Relaxed point defects in B4C (Cm)

Each is one defect in a periodic cell, named by the atoms that it adds and removes. Nearby atoms may have rearranged, and its site needn't be the most stable one. Unless it was free, the lattice is the bulk crystal's, which may come from another functional.

Pd in place of one B atom (B95C24Pd, charge -1), loosely relaxed in r2SCAN:
120
Lattice="-4.8624 0 8.8413 -8.7532 -5.5942 -0.0008 8.7532 -5.5942 0.0008" pbc="T T T"
B 0.821 -9.743 0.534
B -3.475 -6.975 0.517
B 0.889 -7.033 0.524
B 5.261 -6.949 0.523
B -3.471 -4.219 0.517
B 0.886 -4.162 0.523
B 5.264 -4.245 0.523
B 0.824 -1.451 0.53
B -2 -9.309 1.336
B -1.968 -7.512 1.32
B -6.427 -6.574 1.297
B 2.393 -6.497 1.347
B 2.393 -4.7 1.344
B -6.429 -4.62 1.294
B -1.966 -3.685 1.321
B -2 -1.888 1.335
B -0.604 -10.286 1.423
B -4.961 -7.536 1.393
B 3.824 -7.477 1.436
B -0.552 -6.509 1.426
B -0.553 -4.686 1.423
B -4.961 -3.656 1.39
B 3.824 -3.715 1.44
B -0.603 -0.908 1.425
B 0.887 -9.765 2.279
B -3.308 -6.955 2.294
B 0.953 -7.019 2.274
B 5.333 -6.965 2.278
B -3.303 -4.237 2.292
B 0.951 -4.175 2.273
B 5.334 -4.228 2.277
B 0.889 -1.432 2.276
Pd -5.022 -5.589 2.538
B -2.536 -8.41 2.789
B 1.827 -5.596 2.793
B -2.537 -2.783 2.789
B -4.326 -8.396 2.91
B -8.794 -5.599 2.907
B -7.084 -5.598 2.95
B 0.031 -5.598 2.907
B -4.325 -2.798 2.908
C 1.072 -8.386 3.105
C -3.08 -5.596 3.059
C 5.463 -5.596 3.102
C 1.074 -2.808 3.105
B -0.265 -8.393 3.585
B 4.115 -5.598 3.571
B -0.264 -2.803 3.585
C -1.601 -8.4 4.093
C 2.777 -5.597 4.082
C -1.6 -2.794 4.091
C -6.192 -5.6 4.222
B -6.799 -8.392 4.425
C -5.069 -8.387 4.393
C -9.48 -5.596 4.408
B -2.434 -5.597 4.432
C -0.684 -5.598 4.41
B -6.798 -2.804 4.424
C -5.068 -2.806 4.392
B -2.441 -0.004 4.434
B 2.823 -6.962 4.942
B 2.826 -4.233 4.941
B -1.567 -9.756 4.96
B -1.549 -7.033 4.953
B -5.952 -6.934 4.958
B -5.952 -4.265 4.958
B -1.55 -4.162 4.953
B -1.562 -1.439 4.956
B -4.426 -9.289 5.764
B -4.43 -7.484 5.754
B -8.808 -6.502 5.779
B -0.042 -6.497 5.774
B -8.809 -4.697 5.778
B -3.004 -4.687 5.846
B -0.042 -4.701 5.771
B -4.432 -3.714 5.755
B -4.428 -1.908 5.763
B -3.011 -10.283 5.861
B -7.381 -7.501 5.867
B 1.38 -7.481 5.855
B -3.003 -6.507 5.85
B -7.381 -3.695 5.868
B 1.381 -3.715 5.856
B -3.01 -0.914 5.86
B -1.495 -9.771 6.707
B -5.864 -6.98 6.7
B -1.484 -7.019 6.693
B 2.895 -6.97 6.689
B -5.865 -4.216 6.699
B -1.484 -4.175 6.693
B 2.898 -4.225 6.687
B -1.492 -1.427 6.704
B -4.984 -8.392 7.205
B -9.371 -5.598 7.223
B -0.611 -5.596 7.214
B -4.986 -2.803 7.206
B -6.776 -8.412 7.323
B -11.179 -5.6 7.332
B -2.405 -5.598 7.318
B -6.777 -2.784 7.323
C -1.359 -8.388 7.523
C -5.722 -5.598 7.524
C 3.018 -5.595 7.511
C -1.356 -2.809 7.523
B -2.694 -8.41 8.024
B -7.067 -5.596 7.984
B 1.672 -5.598 7.979
B -2.693 -2.786 8.022
C -4.046 -8.395 8.502
C -8.402 -5.596 8.498
C 0.339 -5.597 8.5
C -4.045 -2.799 8.501
C -7.492 -8.417 8.803
C -11.913 -5.596 8.819
B -4.849 -5.599 8.838
C -3.116 -5.597 8.814
B 3.865 -5.598 8.84
B -9.218 -2.792 8.827
C -7.492 -2.774 8.803
B -0.465 -2.811 8.829

Pd in place of one B atom (B95C24Pd, charge +1), loosely relaxed in r2SCAN:
120
Lattice="-4.8624 0 8.8413 -8.7532 -5.5942 -0.0008 8.7532 -5.5942 0.0008" pbc="T T T"
C -7.016 -5.599 0.014
B 8.743 -5.598 0.005
B 0.835 -9.743 0.535
B -3.469 -6.978 0.501
B 0.899 -7.034 0.519
B 5.252 -6.961 0.526
B -3.468 -4.227 0.503
B 0.897 -4.166 0.517
B 5.256 -4.246 0.523
B 0.839 -1.453 0.533
B -1.997 -9.32 1.336
B -1.938 -7.53 1.303
B 2.401 -4.7 1.347
B -1.935 -3.67 1.302
B -1.996 -1.885 1.335
B -0.598 -10.287 1.419
B -4.942 -7.493 1.422
B -6.417 -6.549 1.362
B -0.54 -6.511 1.416
B 2.399 -6.506 1.353
B -0.539 -4.685 1.412
B -6.419 -4.65 1.362
B -4.943 -3.709 1.427
B -0.598 -0.911 1.42
B 3.823 -7.501 1.456
B 3.823 -3.701 1.453
B 0.882 -9.753 2.278
B -3.263 -6.969 2.255
B 0.956 -7.019 2.269
B 5.339 -6.972 2.278
B -3.249 -4.243 2.256
B 0.957 -4.178 2.268
B 5.338 -4.231 2.276
B 0.884 -1.444 2.277
B -2.519 -8.425 2.789
Pd -4.929 -5.595 2.839
B 1.83 -5.598 2.79
B -2.517 -2.779 2.79
B -4.312 -8.386 2.924
B -8.828 -5.6 2.903
B -7.12 -5.598 2.905
B 0.038 -5.597 2.899
B -4.314 -2.819 2.927
C -2.957 -5.605 2.968
C 1.068 -8.385 3.103
C 5.45 -5.602 3.106
C 1.07 -2.813 3.102
B -0.266 -8.391 3.595
B 4.105 -5.6 3.579
B -0.263 -2.806 3.595
C -1.602 -8.407 4.095
C 2.769 -5.598 4.085
C -1.6 -2.791 4.095
C -6.302 -5.601 4.235
C -5.081 -8.379 4.392
B 1.936 -8.385 4.424
C -9.498 -5.598 4.407
B -2.403 -5.6 4.42
C -0.681 -5.593 4.4
B 6.296 -5.601 4.444
C -5.082 -2.82 4.395
B 1.939 -2.816 4.422
B 2.814 -6.959 4.944
B 2.818 -4.239 4.944
B -1.578 -9.76 4.962
B -5.969 -6.963 4.961
B -1.554 -7.049 4.955
B -5.969 -4.234 4.965
B -1.548 -4.153 4.955
B -1.574 -1.44 4.962
B -4.43 -9.282 5.765
B -4.438 -7.472 5.758
B -8.822 -6.502 5.775
B -3.006 -6.508 5.836
B -0.049 -6.5 5.768
B -8.822 -4.7 5.774
B -3.007 -4.688 5.834
B -0.047 -4.699 5.771
B -4.439 -3.726 5.763
B -4.434 -1.917 5.763
B -3.018 -10.281 5.872
B -7.4 -7.498 5.863
B 1.375 -7.476 5.851
B -7.4 -3.7 5.867
B 1.379 -3.721 5.855
B -3.018 -0.916 5.874
B -1.497 -9.772 6.71
B -5.864 -6.974 6.707
B -1.485 -7.023 6.693
B 2.885 -6.972 6.694
B -5.868 -4.223 6.708
B -1.483 -4.176 6.694
B 2.894 -4.223 6.694
B -1.496 -1.428 6.709
B -4.986 -8.392 7.211
B -9.368 -5.599 7.222
B -0.614 -5.601 7.212
B -4.991 -2.803 7.213
B -6.781 -8.404 7.323
B -11.165 -5.6 7.35
B -2.407 -5.6 7.312
B -6.781 -2.794 7.327
C -1.354 -8.393 7.527
C -5.722 -5.599 7.52
C 3.024 -5.593 7.521
C -1.357 -2.806 7.528
B -2.698 -8.402 7.998
B -7.064 -5.6 7.988
B 1.674 -5.605 7.987
B -2.702 -2.798 7.995
C -4.039 -8.398 8.502
C -8.4 -5.6 8.5
C 0.333 -5.606 8.501
C -4.042 -2.798 8.501
C -7.503 -8.409 8.8
B -4.84 -5.6 8.833
C -3.11 -5.6 8.808
B -9.226 -2.804 8.834
C -7.502 -2.792 8.804
B -0.471 -2.809 8.832

Pd in place of one B atom (B95C24Pd, charge +3), loosely relaxed in r2SCAN:
120
Lattice="-4.8624 0 8.8413 -8.7532 -5.5942 -0.0008 8.7532 -5.5942 0.0008" pbc="T T T"
B 0.834 -9.734 0.457
B 0.863 -7.017 0.508
B -3.515 -6.935 0.529
B 5.228 -6.947 0.523
B -3.514 -4.24 0.527
B 0.859 -4.155 0.508
B 5.229 -4.227 0.521
B 0.839 -1.441 0.465
B -6.388 -6.547 1.172
B -6.393 -4.623 1.174
B -2.024 -9.271 1.339
B -2.015 -7.471 1.35
B 2.377 -6.489 1.321
B 2.376 -4.69 1.32
B -2.013 -3.706 1.349
B -2.02 -1.906 1.339
B -0.607 -10.273 1.399
B -4.949 -7.476 1.432
B 3.791 -7.477 1.426
B -0.582 -6.495 1.429
B -0.582 -4.681 1.428
B -4.947 -3.696 1.438
B 3.787 -3.696 1.427
B -0.603 -0.898 1.402
B 0.892 -9.681 2.194
B 0.943 -7.001 2.248
B 0.895 -1.487 2.204
B 5.308 -6.963 2.27
B -3.467 -6.94 2.299
B -3.462 -4.234 2.297
B 0.94 -4.176 2.25
B 5.306 -4.212 2.269
B -2.579 -8.378 2.786
B 1.828 -5.588 2.768
B -2.576 -2.798 2.786
B -4.368 -8.383 2.902
B -8.825 -5.589 2.87
B 0.046 -5.591 2.884
B -4.364 -2.795 2.903
Pd -6.591 -5.581 3.018
C 1.063 -8.382 3.072
C -3.313 -5.585 3.116
C 5.451 -5.588 3.084
C 1.062 -2.799 3.07
B -0.288 -8.385 3.546
B 4.107 -5.589 3.549
B -0.287 -2.795 3.544
C -1.615 -8.39 4.067
C 2.766 -5.589 4.061
C -1.614 -2.787 4.067
B -2.283 -5.59 4.306
C -5.063 -8.407 4.4
B 1.91 -8.382 4.408
C -9.452 -5.589 4.381
C -0.622 -5.588 4.391
B 6.318 -5.591 4.397
C -5.065 -2.773 4.398
B 1.913 -2.8 4.407
B -4.017 -5.58 4.496
C -5.493 -5.595 4.67
B -1.561 -9.745 4.932
B -1.515 -7.044 4.923
B 2.81 -6.941 4.928
B 2.818 -4.237 4.928
B -1.517 -4.135 4.925
B -1.557 -1.434 4.93
B -5.942 -7.032 4.988
B -5.936 -4.15 4.986
B -2.996 -10.283 5.832
B -4.426 -9.336 5.767
B -4.407 -7.57 5.758
B 1.365 -7.477 5.849
B -8.806 -6.493 5.759
B -2.989 -6.504 5.807
B -0.038 -6.494 5.758
B -8.807 -4.689 5.756
B -2.989 -4.672 5.804
B -0.038 -4.687 5.758
B -4.408 -3.604 5.751
B -4.429 -1.847 5.764
B -2.997 -0.896 5.833
B -7.403 -7.494 5.864
B -7.402 -3.687 5.862
B 1.368 -3.705 5.853
B -1.489 -9.759 6.677
B -5.872 -6.977 6.731
B -1.478 -7.02 6.675
B 2.871 -6.956 6.685
B -5.877 -4.201 6.726
B -1.479 -4.159 6.679
B 2.878 -4.228 6.688
B -1.489 -1.419 6.678
B -4.984 -8.406 7.207
B -9.365 -5.588 7.2
B -0.633 -5.589 7.209
B -4.982 -2.772 7.202
B -6.802 -8.395 7.33
B -11.159 -5.59 7.283
B -2.428 -5.589 7.305
B -6.8 -2.784 7.327
C -1.36 -8.385 7.499
C -5.744 -5.588 7.51
C 2.982 -5.596 7.512
C -1.364 -2.794 7.5
B -2.699 -8.373 7.983
B -7.089 -5.588 8.007
B 1.638 -5.59 7.999
B -2.703 -2.803 7.983
C -4.045 -8.366 8.479
C -8.431 -5.587 8.499
C 0.3 -5.585 8.499
C -4.047 -2.799 8.478
C -7.52 -8.377 8.816
B -0.495 -8.386 8.829
C -11.901 -5.588 8.753
B -4.878 -5.588 8.835
C -3.146 -5.586 8.793
B 3.859 -5.59 8.813
C -7.517 -2.798 8.815
B -0.496 -2.79 8.829

Pd in place of one B atom (B95C24Pd, charge -3), loosely relaxed in r2SCAN:
120
Lattice="-4.8624 0 8.8413 -8.7532 -5.5942 -0.0008 8.7532 -5.5942 0.0008" pbc="T T T"
B 0.008 -5.592 0.001
B 8.696 -5.576 0.001
B -4.375 -2.798 0.013
B 0.844 -9.733 0.523
B 0.889 -7.027 0.514
B 5.241 -6.952 0.529
B 5.261 -4.256 0.526
B -3.477 -4.212 0.534
B 0.874 -4.141 0.531
B 0.71 -1.456 0.532
B -3.641 -6.887 0.64
B -5.296 -7.728 1.103
B -1.994 -9.303 1.33
B -1.947 -7.526 1.263
B -6.559 -6.494 1.267
B 2.382 -6.52 1.345
B 2.396 -4.746 1.325
B -1.974 -3.668 1.339
B -2.023 -1.868 1.342
B -0.607 -10.259 1.422
B 3.81 -7.493 1.441
B -0.549 -6.52 1.414
B -6.431 -4.66 1.35
B -0.556 -4.685 1.431
B 3.809 -3.769 1.41
B -0.65 -0.865 1.439
B -4.936 -3.708 1.453
B -3.419 -9.801 2.276
B 0.896 -9.758 2.282
B 0.946 -7.026 2.269
B 5.315 -6.964 2.286
B -3.022 -6.832 2.292
B -3.352 -4.217 2.306
B 0.953 -4.181 2.272
B 0.837 -1.403 2.27
Pd -4.898 -6.245 2.518
B -2.542 -8.395 2.786
B 1.823 -5.608 2.79
B -2.537 -2.768 2.789
B -4.372 -8.367 2.898
B -8.793 -5.571 2.909
B -7.034 -5.575 2.871
B 0.031 -5.6 2.911
B -4.333 -2.814 2.919
C 1.076 -8.382 3.108
C 5.47 -5.586 3.107
C -3.033 -5.524 3.066
C 1.068 -2.797 3.094
B 4.117 -5.561 3.548
B -0.275 -8.396 3.55
B -0.265 -2.797 3.587
C -1.595 -8.399 4.098
C 2.782 -5.607 4.075
C -1.599 -2.79 4.095
C -6.163 -5.601 4.159
B -6.807 -8.387 4.427
C -5.075 -8.405 4.399
B -11.186 -5.598 4.438
C -9.47 -5.583 4.411
B -2.437 -5.572 4.447
C -0.673 -5.602 4.423
B -6.794 -2.81 4.433
C -5.058 -2.816 4.401
B 2.837 -6.974 4.945
B -5.984 -6.908 4.944
B -5.929 -4.288 4.927
B 2.826 -4.238 4.935
B -1.556 -9.752 4.96
B -1.543 -7.026 4.955
B -1.542 -4.159 4.97
B -1.555 -1.435 4.968
B -4.435 -7.491 5.741
B -4.424 -9.301 5.765
B -8.808 -6.501 5.789
B -3.002 -6.503 5.847
B -0.032 -6.497 5.786
B -8.797 -4.697 5.78
B -0.044 -4.697 5.785
B -4.413 -3.714 5.761
B -4.408 -1.91 5.777
B -3.004 -10.284 5.859
B -7.383 -7.506 5.874
B 1.398 -7.487 5.87
B -2.992 -4.681 5.861
B -7.361 -3.701 5.868
B 1.383 -3.717 5.856
B -3.001 -0.915 5.866
B -1.492 -9.77 6.705
B -5.872 -6.983 6.69
B -1.483 -7.015 6.698
B -5.846 -4.219 6.698
B 2.906 -4.234 6.677
B -1.496 -4.148 6.713
B -5.834 -1.387 6.696
B -1.495 -1.445 6.718
B -4.981 -8.393 7.188
B -9.374 -5.595 7.224
B -0.613 -5.589 7.219
B -4.905 -2.813 7.228
B -6.762 -8.442 7.32
B -11.184 -5.599 7.326
B -2.404 -5.587 7.321
B -6.748 -2.795 7.331
C -1.356 -8.392 7.532
C -5.745 -5.605 7.533
C 3.005 -5.6 7.5
C -1.35 -2.806 7.516
B -2.703 -8.388 7.993
B -7.088 -5.634 8.02
B 1.667 -5.581 7.986
C -4.045 -8.384 8.488
C -8.43 -5.583 8.521
C 0.336 -5.61 8.507
C -3.994 -2.779 8.546
B -2.455 -2.631 8.561
B -9.103 -8.384 8.735
C -7.444 -8.486 8.784
C -11.947 -5.565 8.809
C -3.12 -5.6 8.812
C -7.492 -2.784 8.817

Pd in place of one B atom (B95C24Pd, charge -2, atomic moments summing to 0.6 μB), loosely relaxed in r2SCAN:
120
Lattice="-4.8624 0 8.8413 -8.7532 -5.5942 -0.0008 8.7532 -5.5942 0.0008" pbc="T T T"
B 0.01 -5.592 0.003
B 8.702 -5.582 0.003
B -4.371 -2.801 0.007
B 0.852 -9.741 0.526
B 0.887 -7.028 0.521
B 5.242 -6.955 0.53
B 5.281 -4.258 0.52
B -3.475 -4.224 0.531
B 0.878 -4.147 0.533
B 0.689 -1.478 0.536
B -3.547 -6.952 0.556
B -5.189 -7.694 1.138
B -6.537 -6.579 1.168
B -1.992 -9.302 1.343
B -1.957 -7.512 1.289
B 2.383 -6.516 1.349
B 2.393 -4.735 1.334
B -1.974 -3.674 1.341
B -2.023 -1.873 1.345
B -0.595 -10.265 1.428
B 3.81 -7.494 1.439
B -0.551 -6.512 1.421
B -6.407 -4.666 1.353
B -0.557 -4.686 1.434
B 3.822 -3.765 1.417
B -4.932 -3.708 1.444
B -0.648 -0.871 1.443
B 0.915 -9.758 2.278
B 0.947 -7.024 2.275
B 5.312 -6.97 2.286
B -3.114 -6.87 2.309
B -3.357 -4.226 2.301
B 0.953 -4.182 2.277
B 5.332 -4.214 2.278
B 0.86 -1.418 2.262
Pd -4.985 -6.153 2.506
B -2.541 -8.4 2.792
B 1.825 -5.606 2.795
B -2.54 -2.777 2.79
B -4.358 -8.363 2.895
B -8.777 -5.59 2.912
B -7.042 -5.57 2.907
B 0.029 -5.6 2.914
B -4.335 -2.815 2.917
C 1.076 -8.386 3.11
C 5.464 -5.59 3.105
C -3.072 -5.545 3.068
C 1.07 -2.799 3.096
B -0.267 -8.389 3.577
B 4.117 -5.581 3.569
B -0.267 -2.804 3.583
C -1.597 -8.396 4.097
C 2.779 -5.602 4.082
C -1.601 -2.793 4.094
C -6.163 -5.586 4.188
B -6.806 -8.384 4.426
C -5.077 -8.392 4.394
C -9.466 -5.591 4.41
B -2.447 -5.578 4.445
C -0.682 -5.597 4.421
B -6.795 -2.801 4.434
C -5.062 -2.812 4.399
B -2.432 -0.004 4.433
B -5.924 -4.261 4.941
B 2.823 -4.233 4.939
B -1.555 -9.753 4.956
B -1.547 -7.024 4.956
B 2.833 -6.966 4.951
B -5.967 -6.917 4.957
B -1.551 -4.159 4.968
B -1.556 -1.438 4.964
B -4.433 -7.484 5.747
B -4.425 -9.293 5.76
B -8.808 -6.5 5.785
B -0.038 -6.493 5.786
B -8.798 -4.696 5.778
B -0.052 -4.692 5.786
B -4.413 -3.71 5.764
B -4.409 -1.908 5.773
B -3.003 -10.28 5.852
B -7.382 -7.498 5.872
B 1.392 -7.482 5.87
B -3.004 -6.503 5.851
B -3 -4.683 5.861
B -7.363 -3.697 5.87
B 1.379 -3.711 5.856
B -3.002 -0.911 5.862
B -1.49 -9.768 6.702
B -5.865 -6.978 6.698
B -1.485 -7.014 6.699
B -5.844 -4.213 6.701
B -1.508 -4.151 6.714
B 2.9 -4.226 6.681
B -5.837 -1.383 6.699
B -1.494 -1.439 6.715
B -4.98 -8.392 7.196
B -9.372 -5.595 7.221
B -0.619 -5.588 7.22
B -4.914 -2.809 7.225
B -6.763 -8.422 7.321
B -11.182 -5.594 7.319
B -2.409 -5.588 7.324
B -6.751 -2.793 7.334
C -1.355 -8.393 7.53
C -5.729 -5.599 7.528
C 3.009 -5.592 7.505
C -1.366 -2.806 7.518
B -2.699 -8.388 7.997
B -7.075 -5.61 7.995
B 1.666 -5.603 7.974
C -4.042 -8.387 8.495
C -8.412 -5.594 8.507
C 0.339 -5.611 8.503
C -4.007 -2.787 8.539
B -2.489 -2.596 8.516
B -0.383 -2.826 8.739
C -7.455 -8.439 8.795
C -11.936 -5.565 8.802
C -3.121 -5.597 8.817
C -7.492 -2.787 8.818

Pd in place of one B atom (B95C24Pd, atomic moments summing to 0.7 μB), loosely relaxed in r2SCAN:
120
Lattice="-4.8624 0 8.8413 -8.7532 -5.5942 -0.0008 8.7532 -5.5942 0.0008" pbc="T T T"
B 0.816 -9.74 0.527
B -3.474 -6.975 0.505
B 0.892 -7.03 0.517
B 5.255 -6.951 0.523
B -3.472 -4.218 0.506
B 0.889 -4.161 0.517
B 5.258 -4.243 0.522
B 0.822 -1.45 0.525
B -2.002 -9.31 1.337
B -1.957 -7.514 1.314
B -6.434 -6.567 1.313
B 2.394 -6.497 1.346
B 2.394 -4.697 1.342
B -6.439 -4.621 1.307
B -1.954 -3.678 1.311
B -2.001 -1.885 1.335
B -0.606 -10.285 1.418
B -4.963 -7.52 1.394
B 3.82 -7.483 1.443
B -0.548 -6.507 1.419
B -0.548 -4.683 1.415
B -4.968 -3.667 1.389
B 3.82 -3.708 1.443
B -0.604 -0.907 1.419
B 0.88 -9.758 2.274
B -3.289 -6.957 2.281
B 0.954 -7.017 2.268
B 5.332 -6.968 2.276
B -3.273 -4.241 2.279
B 0.952 -4.173 2.268
B 5.332 -4.225 2.275
B 0.883 -1.434 2.272
Pd -4.988 -5.579 2.582
B -2.532 -8.414 2.79
B 1.827 -5.595 2.788
B -2.531 -2.779 2.789
B -4.323 -8.384 2.914
B -8.807 -5.597 2.902
B -7.092 -5.596 2.915
B 0.033 -5.595 2.901
B -4.324 -2.811 2.913
C -3.016 -5.598 3.024
C 1.069 -8.385 3.099
C 5.453 -5.597 3.1
C 1.071 -2.807 3.099
B -0.266 -8.388 3.586
B 4.108 -5.596 3.573
B -0.264 -2.803 3.587
C -1.602 -8.4 4.091
C 2.771 -5.595 4.08
C -1.601 -2.791 4.091
C -6.224 -5.599 4.218
C -5.076 -8.378 4.39
C -9.487 -5.595 4.403
B -2.417 -5.597 4.433
C -0.683 -5.592 4.404
B 6.305 -5.597 4.433
B -6.808 -2.798 4.419
C -5.076 -2.812 4.39
B 1.946 -2.802 4.42
B 2.818 -6.958 4.94
B 2.821 -4.233 4.939
B -1.571 -9.756 4.956
B -1.55 -7.038 4.954
B -5.951 -6.947 4.954
B -5.949 -4.247 4.955
B -1.548 -4.155 4.954
B -1.567 -1.437 4.955
B -4.429 -9.284 5.761
B -4.432 -7.478 5.754
B 1.377 -7.478 5.849
B -8.814 -6.499 5.773
B -3.004 -6.506 5.843
B -0.045 -6.497 5.769
B -8.814 -4.696 5.771
B -3.005 -4.685 5.84
B -0.044 -4.696 5.77
B -4.433 -3.715 5.756
B -4.431 -1.91 5.759
B -3.014 -10.279 5.859
B -7.387 -7.494 5.859
B -7.387 -3.698 5.861
B 1.38 -3.713 5.852
B -3.014 -0.912 5.861
B -1.497 -9.768 6.703
B -5.865 -6.974 6.699
B -1.484 -7.018 6.691
B 2.89 -6.969 6.687
B -5.866 -4.217 6.698
B -1.484 -4.174 6.693
B 2.895 -4.221 6.686
B -1.495 -1.424 6.702
B -4.987 -8.389 7.204
B -9.371 -5.596 7.219
B -0.612 -5.596 7.211
B -4.99 -2.801 7.205
B -6.779 -8.405 7.318
B -11.176 -5.597 7.333
B -2.407 -5.597 7.313
B -6.779 -2.788 7.32
C -1.358 -8.387 7.521
C -5.723 -5.596 7.518
C 3.016 -5.593 7.509
C -1.358 -2.804 7.522
B -2.698 -8.404 8.008
B -7.067 -5.596 7.981
B 1.67 -5.599 7.976
B -2.701 -2.79 8.004
C -4.046 -8.393 8.497
C -8.402 -5.596 8.497
C 0.336 -5.599 8.499
C -4.047 -2.796 8.497
C -7.499 -8.409 8.8
C -11.905 -5.596 8.826
B -4.846 -5.596 8.832
C -3.115 -5.595 8.809
B 3.866 -5.596 8.837
B -9.222 -2.793 8.824
C -7.498 -2.78 8.8
B -0.468 -2.808 8.826

Pd in place of one B atom (B95C24Pd, charge +2, atomic moments summing to 0.8 μB), loosely relaxed in r2SCAN:
120
Lattice="-4.8624 0 8.8413 -8.7532 -5.5942 -0.0008 8.7532 -5.5942 0.0008" pbc="T T T"
B 0.816 -9.725 0.526
B -3.476 -6.977 0.497
B 0.893 -7.033 0.52
B 5.252 -6.956 0.523
B -3.474 -4.228 0.494
B 0.891 -4.168 0.519
B 5.255 -4.247 0.523
B 0.819 -1.473 0.524
B -2.01 -9.304 1.337
B -1.947 -7.516 1.314
B -6.468 -6.548 1.338
B -6.479 -4.655 1.336
B 2.392 -4.704 1.347
B -1.935 -3.675 1.305
B -2.008 -1.898 1.332
B -0.607 -10.287 1.433
B -4.95 -7.534 1.402
B -0.544 -6.507 1.423
B 2.39 -6.502 1.353
B -0.541 -4.691 1.418
B -4.951 -3.659 1.403
B 3.816 -3.711 1.45
B -0.604 -0.908 1.433
B 3.819 -7.492 1.452
B 0.869 -9.753 2.285
B -3.296 -6.968 2.292
B 0.953 -7.021 2.272
B 5.337 -6.965 2.278
B -3.255 -4.248 2.287
B 0.953 -4.177 2.271
B 5.332 -4.238 2.278
B 0.874 -1.447 2.282
Pd -4.938 -5.572 2.512
B -2.531 -8.424 2.81
B 1.828 -5.598 2.796
B -2.522 -2.779 2.807
B -4.319 -8.404 2.937
B -8.823 -5.602 2.916
B -7.09 -5.601 2.888
B 0.036 -5.598 2.907
B -4.317 -2.805 2.94
C -2.97 -5.606 3.023
C 1.068 -8.39 3.103
C 5.448 -5.604 3.105
C 1.071 -2.81 3.101
B -0.264 -8.38 3.605
B 4.104 -5.598 3.59
B -0.26 -2.816 3.605
C -1.604 -8.403 4.1
C 2.767 -5.597 4.088
C -1.599 -2.795 4.102
C -6.196 -5.602 4.181
C -5.078 -8.383 4.396
C -9.493 -5.598 4.41
B -2.404 -5.601 4.448
C -0.681 -5.59 4.407
B -6.807 -2.798 4.416
C -5.076 -2.815 4.397
B 1.946 -2.809 4.416
B -2.454 -0.006 4.44
B -5.931 -6.956 4.942
B 2.816 -6.959 4.944
B -5.926 -4.242 4.944
B 2.818 -4.237 4.944
B -1.575 -9.759 4.962
B -1.551 -7.05 4.965
B -1.543 -4.152 4.964
B -1.57 -1.439 4.962
B -4.43 -9.285 5.766
B -7.386 -7.479 5.848
B -4.428 -7.477 5.76
B 1.376 -7.486 5.845
B -8.817 -6.5 5.774
B -3.004 -6.511 5.849
B -0.046 -6.501 5.771
B -8.817 -4.7 5.771
B -3.005 -4.688 5.849
B -0.042 -4.697 5.776
B -7.385 -3.717 5.85
B -4.427 -3.721 5.764
B -4.432 -1.914 5.764
B -3.016 -10.28 5.866
B 1.379 -3.71 5.851
B -3.016 -0.916 5.869
B -1.496 -9.77 6.708
B -5.858 -6.968 6.697
B -1.482 -7.022 6.7
B 2.884 -6.976 6.69
B -5.86 -4.228 6.698
B -1.482 -4.178 6.701
B 2.892 -4.219 6.69
B -1.495 -1.427 6.707
B -4.99 -8.389 7.207
B -9.37 -5.599 7.22
B -0.613 -5.601 7.217
B -4.994 -2.805 7.21
B -6.779 -8.394 7.316
B -11.171 -5.599 7.339
B -2.407 -5.601 7.321
B -6.778 -2.804 7.318
C -1.356 -8.393 7.525
C -5.717 -5.599 7.517
C 3.014 -5.592 7.513
C -1.359 -2.803 7.527
B -2.707 -8.396 7.983
B -7.064 -5.602 7.972
B 1.665 -5.603 7.971
B -2.709 -2.804 7.98
C -4.046 -8.391 8.497
C -8.4 -5.602 8.499
C 0.334 -5.606 8.505
C -4.048 -2.806 8.498
C -7.505 -8.401 8.799
C -11.915 -5.6 8.825
B -4.846 -5.601 8.833
C -3.114 -5.6 8.812
B 3.866 -5.599 8.832
B -9.224 -2.796 8.821
C -7.502 -2.797 8.799
B -0.47 -2.814 8.822
